Relaxed crystal structures

Tm3Co2Si7 (Cmmm), relaxed in r2SCAN:
{"group": "Cmmm", "cell": {"a": 3.95, "b": 24.188, "c": 3.992}, "sites": [["Tm", "2a", 0, 0, 0], ["Tm", "4j", 0, 0.3158, 0.5], ["Co", "4i", 0, 0.1287, 0], ["Si", "2c", 0.5, 0, 0.5], ["Si", "4i", 0, 0.2212, 0], ["Si", "4i", 0, 0.4113, 0], ["Si", "4j", 0, 0.0886, 0.5]]}

TmCoSi3 (Cmmm), relaxed in r2SCAN:
{"group": "Cmmm", "cell": {"a": 3.885, "b": 20.87, "c": 3.902}, "sites": [["Tm", "4i", 0, 0.1684, 0], ["Co", "4j", 0, 0.3902, 0.5], ["Si", "4i", 0, 0.4435, 0], ["Si", "4j", 0, 0.0566, 0.5], ["Si", "4j", 0, 0.2843, 0.5]]}

TmCo2Si2 (I4/mmm), relaxed in r2SCAN:
{"group": "I4/mmm", "cell": {"a": 3.82, "c": 9.63}, "sites": [["Tm", "2a", 0, 0, 0], ["Co", "4d", 0, 0.5, 0.25], ["Si", "4e", 0, 0, 0.3723]]}

Tm2CoSi2 (C2/m), relaxed in r2SCAN:
{"group": "C2/m", "cell": {"a": 10.178, "b": 4.106, "c": 9.808, "beta": 118.98}, "sites": [["Tm", "4i", 0.0019, 0, 0.3282], ["Tm", "4i", 0.1873, 0, 0.1035], ["Co", "4i", 0.2706, 0, 0.6262], ["Si", "4i", 0.35, 0, 0.4354], ["Si", "4i", 0.496, 0, 0.1255]]}

Tm3Co2Si3 (Cmcm), relaxed in r2SCAN:
{"group": "Cmcm", "cell": {"a": 4.075, "b": 10.128, "c": 13.459}, "sites": [["Tm", "4c", 0, 0.1343, 0.25], ["Tm", "8f", 0, 0.4163, 0.111], ["Co", "8f", 0, 0.2893, 0.5836], ["Si", "4c", 0, 0.8294, 0.25], ["Si", "8f", 0, 0.1189, 0.0395]]}

Co4Si (P-1), relaxed in r2SCAN:
{"group": "P-1", "cell": {"a": 4.305, "b": 6.491, "c": 8.39, "alpha": 104.85, "beta": 90.12, "gamma": 109.36}, "sites": [["Co", "2i", 0.004, 0.349, 0.374], ["Co", "2i", 0.0875, 0.8554, 0.1241], ["Co", "2i", 0.1135, 0.5452, 0.8751], ["Co", "2i", 0.195, 0.0522, 0.6206], ["Co", "2i", 0.2192, 0.7524, 0.3776], ["Co", "2i", 0.2916, 0.2592, 0.1215], ["Co", "2i", 0.3131, 0.95, 0.8768], ["Co", "2i", 0.389, 0.4473, 0.6245], ["Si", "2i", 0.402, 0.1534, 0.3665], ["Si", "2i", 0.4874, 0.6583, 0.1281]]}

TmCoSi (Pnma), relaxed in r2SCAN:
{"group": "Pnma", "cell": {"a": 6.755, "b": 4.142, "c": 6.869}, "sites": [["Tm", "4c", 0.0173, 0.25, 0.194], ["Co", "4c", 0.3462, 0.25, 0.9327], ["Si", "4c", 0.1969, 0.25, 0.6035]]}

Tm2Co3Si5 (C2/c), relaxed in r2SCAN:
{"group": "C2/c", "cell": {"a": 10.591, "b": 11.284, "c": 5.427, "beta": 118.5}, "sites": [["Tm", "8f", 0.233, 0.1367, 0.235], ["Co", "4e", 0, 0.5037, 0.25], ["Co", "8f", 0.0988, 0.1387, 0.6274], ["Si", "4e", 0, 0.0121, 0.25], ["Si", "4e", 0, 0.2703, 0.25], ["Si", "4e", 0, 0.7138, 0.25], ["Si", "8f", 0.1638, 0.4014, 0.1657]]}

TmCoSi2 (Cmcm), relaxed in r2SCAN:
{"group": "Cmcm", "cell": {"a": 3.947, "b": 16.168, "c": 3.913}, "sites": [["Tm", "4c", 0, 0.109, 0.25], ["Co", "4c", 0, 0.3222, 0.25], ["Si", "4c", 0, 0.4575, 0.25], ["Si", "4c", 0, 0.7499, 0.25]]}

Tm2Co3Si (P63/mmc), relaxed in r2SCAN:
{"group": "P6_3/mmc", "cell": {"a": 5.054, "c": 8.196}, "sites": [["Tm", "4f", "1/3", "2/3", 0.0671], ["Co", "6h", 0.828, 0.656, 0.25], ["Si", "2a", 0, 0, 0]]}

TmCoSi (P4/nmm), relaxed in r2SCAN:
{"group": "P4/nmm", "origin": 2, "cell": {"a": 3.889, "c": 6.575}, "sites": [["Tm", "2c", 0.25, 0.25, 0.3198], ["Co", "2a", 0.75, 0.25, 0], ["Si", "2c", 0.25, 0.25, 0.8056]]}
